Relaxed crystal structures

CoNi4Be (P4/mmm), relaxed in OFR2:
{"group": "P4/mmm", "cell": {"a": 2.463, "c": 9.743}, "sites": [["Co", "1a", 0, 0, 0], ["Ni", "2g", 0, 0, 0.3566], ["Ni", "2h", 0.5, 0.5, 0.1764], ["Be", "1d", 0.5, 0.5, 0.5]]}
